Relaxed structures: Fd-3m C(111) on P63mc ZnO(0001)B

7 cells of C(111) on 4 of ZnO(0001)B, with [12-3] along [11-20]; the film is strained by −2.9% and −2.9% in the plane and +0.3% along its normal. The learned potential PET-MAD placed the film on the substrate, for up to three pairs of terminations. DFT then relaxed up to 6 Å on each side of the interface, with the rest of the substrate held and the rest of the film rigid, and the same atoms of each slab alone.

The interface (C98H7O36Zn36), relaxed in r2SCAN+rVV10:
177
Lattice="6.4641 0 0 3.232 5.5981 0 0 0 51.2" pbc="T T F"
O 6.467 0.006 6.714
Zn 1.461 0.849 7.741
Zn 5.008 0.848 7.739
Zn 3.236 3.92 7.738
O 3.234 1.876 8.173
Zn 6.466 3.741 8.376
O 6.464 1.903 8.633
O 4.874 4.66 8.638
O 8.056 4.659 8.636
Zn 3.234 1.869 10.252
Zn 6.466 1.839 10.582
Zn 4.822 4.685 10.587
Zn 8.108 4.684 10.585
O 1.668 0.968 11.118
O 4.8 0.967 11.117
O 3.234 3.676 11.117
O 6.465 3.735 11.154
Zn 1.616 0.933 13.097
Zn 4.848 0.933 13.097
Zn 3.232 3.732 13.097
Zn 6.464 3.732 13.097
O 3.232 1.866 13.723
O 6.464 1.866 13.723
O 4.848 4.665 13.723
O 8.08 4.665 13.723
Zn 3.232 1.866 15.698
Zn 6.464 1.866 15.698
Zn 4.848 4.665 15.698
Zn 8.08 4.665 15.698
O 1.616 0.933 16.324
O 4.848 0.933 16.324
O 3.232 3.732 16.324
O 6.464 3.732 16.324
Zn 1.616 0.933 18.299
Zn 4.848 0.933 18.299
Zn 3.232 3.732 18.299
Zn 6.464 3.732 18.299
O 3.232 1.866 18.925
O 6.464 1.866 18.925
O 4.848 4.665 18.925
O 8.08 4.665 18.925
Zn 3.232 1.866 20.9
Zn 6.464 1.866 20.9
Zn 4.848 4.665 20.9
Zn 8.08 4.665 20.9
O 1.616 0.933 21.526
O 4.848 0.933 21.526
O 3.232 3.732 21.526
O 6.464 3.732 21.526
Zn 1.616 0.933 23.501
Zn 4.848 0.933 23.501
Zn 3.232 3.732 23.501
Zn 6.464 3.732 23.501
O 3.232 1.866 24.127
O 6.464 1.866 24.127
O 4.848 4.665 24.127
O 8.08 4.665 24.127
Zn 8.081 4.661 26.048
Zn 3.299 1.78 26.11
Zn 6.505 1.96 26.11
Zn 4.745 4.647 26.11
O 4.959 0.904 26.695
O 3.157 3.647 26.696
O 6.432 3.836 26.696
O 1.618 0.93 26.775
Zn 5.281 0.611 28.609
Zn 2.747 3.511 28.61
Zn 6.523 4.256 28.611
Zn 1.621 0.929 28.685
O 3.732 1.712 29.144
O 6.345 2.363 29.145
O 4.476 4.296 29.145
C 5.755 0.123 30.574
C 3.883 1.73 30.555
C 6.252 2.485 30.555
C 2.086 3.343 30.573
C 4.414 4.158 30.556
C 6.71 4.91 30.575
C 1.618 0.926 30.656
C 2.997 0.64 31.089
C 5.3 1.451 31.073
C 7.642 2.268 31.086
C 3.462 3.077 31.073
C 5.789 3.857 31.074
C 8.083 4.66 31.055
C 3.911 5.477 31.087
C 3.005 0.653 32.642
C 5.302 1.463 32.628
C 7.626 2.266 32.64
C 3.473 3.067 32.628
C 5.776 3.849 32.629
C 8.081 4.661 32.632
C 3.919 5.46 32.64
C 6.694 1.2 33.149
C 2.547 1.996 33.15
C 5.309 5.19 33.15
C 4.388 0.394 33.153
C 4.851 2.795 33.155
C 7.162 3.597 33.153
C 2.999 4.396 33.153
C 4.388 0.396 34.695
C 6.697 1.196 34.695
C 2.541 1.995 34.695
C 4.85 2.795 34.695
C 7.158 3.595 34.695
C 3.003 4.394 34.695
C 5.311 5.194 34.695
C 5.773 0.129 35.213
C 1.618 0.929 35.213
C 3.926 1.729 35.213
C 6.235 2.528 35.213
C 2.079 3.328 35.213
C 4.388 4.128 35.213
C 6.697 4.928 35.213
C 5.773 0.129 36.756
C 1.618 0.929 36.756
C 3.926 1.729 36.756
C 6.235 2.528 36.756
C 2.079 3.328 36.756
C 4.388 4.128 36.756
C 6.697 4.928 36.756
C 3.003 0.662 37.273
C 5.311 1.462 37.273
C 7.62 2.262 37.273
C 3.465 3.062 37.273
C 5.773 3.861 37.273
C 8.082 4.661 37.273
C 3.926 5.461 37.273
C 3.003 0.662 38.817
C 5.311 1.462 38.817
C 7.62 2.262 38.817
C 3.465 3.061 38.817
C 5.773 3.861 38.817
C 8.082 4.661 38.817
C 3.926 5.461 38.817
C 4.388 0.396 39.334
C 6.697 1.196 39.334
C 2.541 1.995 39.334
C 4.85 2.795 39.334
C 7.158 3.595 39.334
C 3.003 4.394 39.334
C 5.311 5.194 39.334
C 4.388 0.395 40.873
C 6.697 1.195 40.873
C 2.541 1.995 40.873
C 4.85 2.795 40.873
C 7.158 3.594 40.873
C 3.003 4.394 40.873
C 5.311 5.194 40.873
C 5.773 0.129 41.39
C 1.618 0.928 41.39
C 3.926 1.728 41.39
C 6.235 2.528 41.39
C 2.079 3.328 41.39
C 4.388 4.127 41.39
C 6.697 4.927 41.39
C 5.773 0.129 42.934
C 1.618 0.928 42.934
C 3.926 1.728 42.934
C 6.235 2.528 42.934
C 2.079 3.327 42.934
C 4.388 4.127 42.934
C 6.697 4.927 42.934
C 3.003 0.662 43.424
C 5.311 1.461 43.424
C 7.62 2.261 43.424
C 3.465 3.061 43.424
C 5.773 3.861 43.424
C 8.082 4.66 43.424
C 3.926 5.46 43.424
H 3.004 0.662 44.524
H 5.312 1.462 44.524
H 7.621 2.262 44.524
H 3.465 3.062 44.524
H 5.774 3.861 44.524
H 8.083 4.661 44.524
H 3.927 5.461 44.524

The strained slab of Fd-3m C(111) alone (C98H7), relaxed in r2SCAN+rVV10:
105
Lattice="6.4641 0 0 3.232 5.5981 0 0 0 28" pbc="T T F"
C 0.024 0.005 6.934
C 8.791 4.511 6.888
C 7.35 4.814 6.901
C 6.016 1.312 6.954
C 6.887 2.41 6.955
C 6.421 3.716 6.95
C 3.712 0.5 7.175
C 2.724 3.234 7.191
C 4.691 1.541 7.6
C 1.741 2.19 7.611
C 4.506 5.344 7.748
C 2.393 0.778 7.773
C 4.042 2.937 7.766
C 5.16 3.971 7.758
C 5.25 1.452 9.249
C 7.688 2.29 9.228
C 2.918 0.667 9.329
C 3.531 3.03 9.322
C 5.717 3.869 9.293
C 3.967 5.445 9.265
C 8.077 4.664 9.383
C 6.7 1.198 9.673
C 7.156 3.603 9.704
C 3.008 4.387 9.74
C 4.361 0.383 9.764
C 2.553 2.006 9.839
C 4.868 2.776 9.859
C 5.296 5.187 9.874
C 4.389 0.391 11.355
C 6.697 1.191 11.355
C 2.542 1.991 11.355
C 4.85 2.791 11.355
C 7.159 3.59 11.355
C 3.004 4.39 11.355
C 5.312 5.19 11.355
C 5.774 0.125 11.872
C 1.618 0.925 11.872
C 3.927 1.724 11.872
C 6.236 2.524 11.872
C 2.08 3.324 11.872
C 4.389 4.123 11.872
C 6.697 4.923 11.872
C 5.774 0.125 13.416
C 1.618 0.924 13.416
C 3.927 1.724 13.416
C 6.236 2.524 13.416
C 2.08 3.324 13.416
C 4.389 4.123 13.416
C 6.697 4.923 13.416
C 3.004 0.658 13.933
C 5.312 1.458 13.933
C 7.621 2.257 13.933
C 3.465 3.057 13.933
C 5.774 3.857 13.933
C 8.083 4.657 13.933
C 3.927 5.456 13.933
C 3.004 0.658 15.476
C 5.312 1.458 15.476
C 7.621 2.257 15.476
C 3.465 3.057 15.476
C 5.774 3.857 15.476
C 8.083 4.657 15.476
C 3.927 5.456 15.476
C 4.389 0.391 15.994
C 6.697 1.191 15.994
C 2.542 1.991 15.994
C 4.851 2.791 15.994
C 7.159 3.59 15.994
C 3.004 4.39 15.994
C 5.312 5.19 15.994
C 4.389 0.391 17.533
C 6.697 1.191 17.533
C 2.542 1.99 17.533
C 4.85 2.79 17.533
C 7.159 3.59 17.533
C 3.004 4.39 17.533
C 5.312 5.189 17.533
C 5.774 0.124 18.049
C 1.618 0.924 18.049
C 3.927 1.724 18.049
C 6.236 2.523 18.049
C 2.08 3.323 18.049
C 4.389 4.123 18.049
C 6.697 4.923 18.049
C 5.774 0.124 19.593
C 1.619 0.924 19.593
C 3.927 1.724 19.593
C 6.236 2.523 19.593
C 2.08 3.323 19.593
C 4.389 4.123 19.593
C 6.698 4.923 19.593
C 3.004 0.657 20.083
C 5.312 1.457 20.083
C 7.621 2.257 20.083
C 3.466 3.057 20.083
C 5.774 3.856 20.083
C 8.083 4.656 20.083
C 3.927 5.456 20.083
H 3.005 0.658 21.184
H 5.313 1.458 21.184
H 7.622 2.257 21.184
H 3.466 3.057 21.184
H 5.775 3.857 21.184
H 8.084 4.657 21.184
H 3.928 5.456 21.184
